Relaxed structures: Na2SnBr4

One point defect at a time was put into Na2SnBr4: Br vacancy (4-fold site); Br vacancy (5-fold site); Sn interstitial. The perfect cell has 28 atoms. Its lattice was held, and the atoms relaxed.

A neutral Br vacancy (4-fold site) in Na2SnBr4 (Cmmm), 28-atom cell, spin-polarized, relaxed in HSE06:
{"group": "Fmm2", "cell": {"a": 8.626, "b": 24.481, "c": 17.042}, "sites": [["Br", "4a", 0, 0, 0.3721], ["Br", "4a", 0, 0, 0.6282], ["Br", "4a", 0, 0, 0.8591], ["Br", "8c", 0, 0.2447, 0.6219], ["Br", "8c", 0, 0.2494, 0.8787], ["Br", "16e", 0.2429, 0.1211, 0.2508], ["Br", "16e", 0.2452, 0.128, 0.0027], ["Na", "8c", 0, 0.1187, 0.8746], ["Na", "8c", 0, 0.1204, 0.627], ["Na", "8c", 0, 0.1254, 0.3781], ["Na", "8c", 0, 0.1365, 0.1302], ["Sn", "8b", 0.25, 0.25, 0.4992], ["Sn", "8d", 0.2166, 0, 0.2406]]}

A neutral Br vacancy (4-fold site) in Na2SnBr4 (Cmmm), 28-atom cell, spin-polarized, relaxed in PBEsol:
{"group": "Fmm2", "cell": {"a": 8.479, "b": 24.062, "c": 16.785}, "sites": [["Br", "4a", 0, 0, 0.1409], ["Br", "4a", 0, 0, 0.3732], ["Br", "4a", 0, 0, 0.6264], ["Br", "8c", 0, 0.2462, 0.3755], ["Br", "8c", 0, 0.2492, 0.123], ["Br", "16e", 0.2448, 0.1224, 0.7491], ["Br", "16e", 0.2463, 0.1268, 0.9975], ["Na", "8c", 0, 0.1207, 0.1256], ["Na", "8c", 0, 0.1218, 0.3728], ["Na", "8c", 0, 0.1252, 0.6222], ["Na", "8c", 0, 0.1326, 0.8712], ["Sn", "8b", 0.25, 0.25, 0.4999], ["Sn", "8d", 0.2206, 0, 0.7596]]}

A neutral Br vacancy (4-fold site) in Na2SnBr4 (Cmmm), 28-atom cell, spin-polarized, relaxed in r2SCAN:
{"group": "Fmm2", "cell": {"a": 8.548, "b": 24.192, "c": 16.831}, "sites": [["Br", "4a", 0, 0, 0.3737], ["Br", "4a", 0, 0, 0.6251], ["Br", "4a", 0, 0, 0.8611], ["Br", "8c", 0, 0.2456, 0.6251], ["Br", "8c", 0, 0.2492, 0.8763], ["Br", "16e", 0.2442, 0.1226, 0.2511], ["Br", "16e", 0.246, 0.1265, 0.0026], ["Na", "8c", 0, 0.1198, 0.8743], ["Na", "8c", 0, 0.1213, 0.6274], ["Na", "8c", 0, 0.1252, 0.3781], ["Na", "8c", 0, 0.1341, 0.1292], ["Sn", "8b", 0.25, 0.25, 0.4998], ["Sn", "8d", 0.2171, 0, 0.2393]]}

A neutral Br vacancy (4-fold site) in Na2SnBr4 (Cmmm), 28-atom cell, spin-polarized, relaxed in r2SCAN+rVV10:
{"group": "Fmm2", "cell": {"a": 8.467, "b": 23.845, "c": 16.555}, "sites": [["Br", "4a", 0, 0, 0.1377], ["Br", "4a", 0, 0, 0.3777], ["Br", "4a", 0, 0, 0.6247], ["Br", "8c", 0, 0.2466, 0.372], ["Br", "8c", 0, 0.2491, 0.126], ["Br", "16e", 0.245, 0.124, 0.7488], ["Br", "16e", 0.2466, 0.1249, 0.9974], ["Na", "8c", 0, 0.1207, 0.1257], ["Na", "8c", 0, 0.1221, 0.3722], ["Na", "8c", 0, 0.1252, 0.6218], ["Na", "8c", 0, 0.1315, 0.8716], ["Sn", "8b", 0.25, 0.25, 0.4996], ["Sn", "8d", 0.2178, 0, 0.7617]]}

A neutral Br vacancy (5-fold site) in Na2SnBr4 (Cmmm), 28-atom cell, spin-polarized, relaxed in HSE06:
{"group": "Fmm2", "cell": {"a": 8.626, "b": 17.042, "c": 24.481}, "sites": [["Br", "4a", 0, 0, 0.3815], ["Br", "4a", 0, 0, 0.6263], ["Br", "4a", 0, 0, 0.8662], ["Br", "8c", 0, 0.2412, 0.1256], ["Br", "8c", 0, 0.2448, 0.37], ["Br", "16e", 0.2271, 0.1264, 0.2466], ["Br", "16e", 0.2492, 0.1215, 0.5027], ["Na", "16e", 0.233, 0.1316, 0.623], ["Na", "16e", 0.2388, 0.1209, 0.8764], ["Sn", "4a", 0, 0, 0.0169], ["Sn", "4a", 0, 0, 0.5001], ["Sn", "8c", 0, 0.2438, 0.2501]]}

A neutral Br vacancy (5-fold site) in Na2SnBr4 (Cmmm), 28-atom cell, spin-polarized, relaxed in PBEsol:
{"group": "Fmm2", "cell": {"a": 8.479, "b": 16.785, "c": 24.062}, "sites": [["Br", "4a", 0, 0, 0.1209], ["Br", "4a", 0, 0, 0.6289], ["Br", "4a", 0, 0, 0.8739], ["Br", "8c", 0, 0.244, 0.3747], ["Br", "8c", 0, 0.2464, 0.1286], ["Br", "16e", 0.2354, 0.1257, 0.2527], ["Br", "16e", 0.25, 0.1235, 0.9983], ["Na", "16e", 0.2393, 0.1289, 0.8768], ["Na", "16e", 0.2415, 0.1219, 0.6241], ["Sn", "4a", 0, 0, 0.0002], ["Sn", "4a", 0, 0, 0.4847], ["Sn", "8c", 0, 0.2488, 0.2501]]}

A neutral Br vacancy (5-fold site) in Na2SnBr4 (Cmmm), 28-atom cell, spin-polarized, relaxed in r2SCAN:
{"group": "Fmm2", "cell": {"a": 8.548, "b": 16.831, "c": 24.192}, "sites": [["Br", "4a", 0, 0, 0.3796], ["Br", "4a", 0, 0, 0.6276], ["Br", "4a", 0, 0, 0.8662], ["Br", "8c", 0, 0.2418, 0.1245], ["Br", "8c", 0, 0.2449, 0.3717], ["Br", "16e", 0.2284, 0.1237, 0.2473], ["Br", "16e", 0.2499, 0.124, 0.5017], ["Na", "16e", 0.235, 0.1303, 0.6232], ["Na", "16e", 0.2391, 0.1214, 0.8761], ["Sn", "4a", 0, 0, 0.018], ["Sn", "4a", 0, 0, 0.4992], ["Sn", "8c", 0, 0.2437, 0.2504]]}

A neutral Br vacancy (5-fold site) in Na2SnBr4 (Cmmm), 28-atom cell, spin-polarized, relaxed in r2SCAN+rVV10:
{"group": "Fmm2", "cell": {"a": 8.467, "b": 16.555, "c": 23.845}, "sites": [["Br", "4a", 0, 0, 0.122], ["Br", "4a", 0, 0, 0.634], ["Br", "4a", 0, 0, 0.871], ["Br", "8c", 0, 0.2428, 0.3764], ["Br", "8c", 0, 0.2453, 0.1266], ["Br", "16e", 0.2294, 0.1216, 0.2524], ["Br", "16e", 0.2497, 0.1265, 0.4989], ["Na", "16e", 0.2379, 0.1289, 0.8765], ["Na", "16e", 0.2399, 0.1219, 0.6241], ["Sn", "4a", 0, 0, 0.0011], ["Sn", "4a", 0, 0, 0.4821], ["Sn", "8c", 0, 0.2455, 0.2496]]}

A neutral Sn interstitial in Na2SnBr4 (Cmmm), 28-atom cell, relaxed in HSE06:
29
Lattice="0 0 8.6255 8.5212 0 -4.3128 0 12.2403 4.3128" pbc="T T T"
Br 6.648 5.973 -0.874
Br 2.195 0.005 -0.181
Na 6.522 3.182 -0.019
Br 3.482 5.628 0.502
Br 8.24 9.126 1.932
Br 0.256 3.283 1.999
Sn 4.303 12.17 2.127
Br 4.406 2.638 2.173
Br 4.277 9.317 2.303
Br 6.479 6.075 4.136
Br 2.068 6.179 4.106
Na 1.975 9.137 4.197
Na 6.533 3.127 4.255
Na 2.288 3.211 4.314
Na 6.323 8.994 4.323
Br 2.258 0.139 4.423
Br 6.391 12.224 4.456
Br 0.137 2.887 6.439
Br 4.445 2.934 6.38
Sn 0.079 6.297 6.448
Br 4.015 8.88 6.413
Sn 4.307 12.082 6.508
Br 8.19 9.265 6.575
Sn 1.993 7.727 8.334
Na 2.329 3.096 8.466
Br 6.377 12.18 8.451
Na 6.082 8.73 8.6
Sn 0.247 6.146 10.515
Na 0.061 12.153 10.705

A neutral Sn interstitial in Na2SnBr4 (Cmmm), 28-atom cell, relaxed in PBEsol:
29
Lattice="0 0 8.4787 8.3924 0 -4.2394 0 12.031 4.2394" pbc="T T T"
Br 6.513 5.894 -0.869
Br 2.132 0.027 -0.098
Na 6.421 3.14 -0.018
Na 6.006 8.609 0.007
Br 3.525 5.597 0.656
Br 8.167 8.965 1.943
Br 0.244 3.195 1.963
Br 4.362 2.588 2.128
Sn 4.233 11.986 2.088
Br 4.173 9.139 2.237
Br 6.314 5.95 4.064
Br 2.032 6.078 4.067
Na 1.927 8.99 4.124
Na 6.44 3.029 4.193
Na 2.268 3.153 4.193
Na 6.233 8.854 4.216
Br 2.181 0.119 4.274
Br 6.313 12.008 4.307
Br 0.161 2.855 6.33
Br 4.368 2.925 6.275
Sn 0.059 6.097 6.297
Br 3.97 8.712 6.292
Br 8.068 9.113 6.446
Sn 4.212 11.813 6.382
Sn 1.963 7.588 8.179
Na 2.323 3.133 8.353
Br 6.301 11.923 8.376
Sn 0.23 6.056 10.254
Na 0.057 11.955 10.526

A neutral Sn interstitial in Na2SnBr4 (Cmmm), 28-atom cell, relaxed in r2SCAN:
29
Lattice="0 0 8.5485 8.4154 0 -4.2742 0 12.0962 4.2742" pbc="T T T"
Br 6.537 5.897 -0.921
Br 2.129 0.015 -0.117
Na 6.444 3.132 -0.036
Na 6.005 8.612 0.011
Br 3.504 5.585 0.553
Br 8.155 9.081 1.946
Br 0.254 3.195 1.982
Sn 4.234 12.029 2.112
Br 4.362 2.608 2.153
Br 4.203 9.183 2.29
Br 6.312 6.007 4.044
Br 2.068 6.101 4.053
Na 6.453 3.085 4.228
Na 1.94 9.046 4.186
Br 2.188 0.094 4.331
Na 2.254 3.152 4.252
Na 6.262 8.911 4.286
Br 6.365 12.092 4.361
Br 4.369 2.936 6.315
Br 3.991 8.728 6.347
Br 0.145 2.874 6.38
Sn 0.038 6.211 6.361
Br 8.082 9.175 6.542
Sn 4.273 11.912 6.456
Sn 1.956 7.624 8.256
Na 2.313 3.081 8.408
Br 6.342 12.047 8.435
Sn 0.263 6.077 10.391
Na 0.063 12.026 10.624

A neutral Sn interstitial in Na2SnBr4 (Cmmm), 28-atom cell, relaxed in r2SCAN+rVV10:
29
Lattice="0 0 8.4665 8.2775 0 -4.2333 0 11.9226 4.2333" pbc="T T T"
Br 6.407 5.796 -0.948
Br 2.061 0.023 -0.041
Br 6.307 0.009 0.012
Na 6.346 3.072 -0.042
Na 5.904 8.457 0.044
Br 3.49 5.546 0.609
Br 0.251 3.098 1.965
Br 8.04 9.015 1.95
Br 4.305 2.567 2.126
Sn 4.165 11.869 2.093
Br 4.118 9.033 2.27
Br 6.137 5.918 3.975
Br 2.059 6.002 4.02
Br 2.11 0.053 4.219
Na 6.349 3.034 4.193
Na 2.22 3.085 4.189
Na 6.175 8.798 4.239
Na 1.896 8.925 4.156
Br 4.283 2.935 6.247
Br 0.156 2.853 6.32
Sn 0.007 6.117 6.278
Br 3.937 8.555 6.274
Sn 4.199 11.704 6.392
Br 7.94 9.057 6.496
Sn 1.91 7.543 8.166
Na 2.292 3.071 8.341
Br 6.27 11.885 8.42
Sn 0.278 5.975 10.269
Na 0.065 11.866 10.532
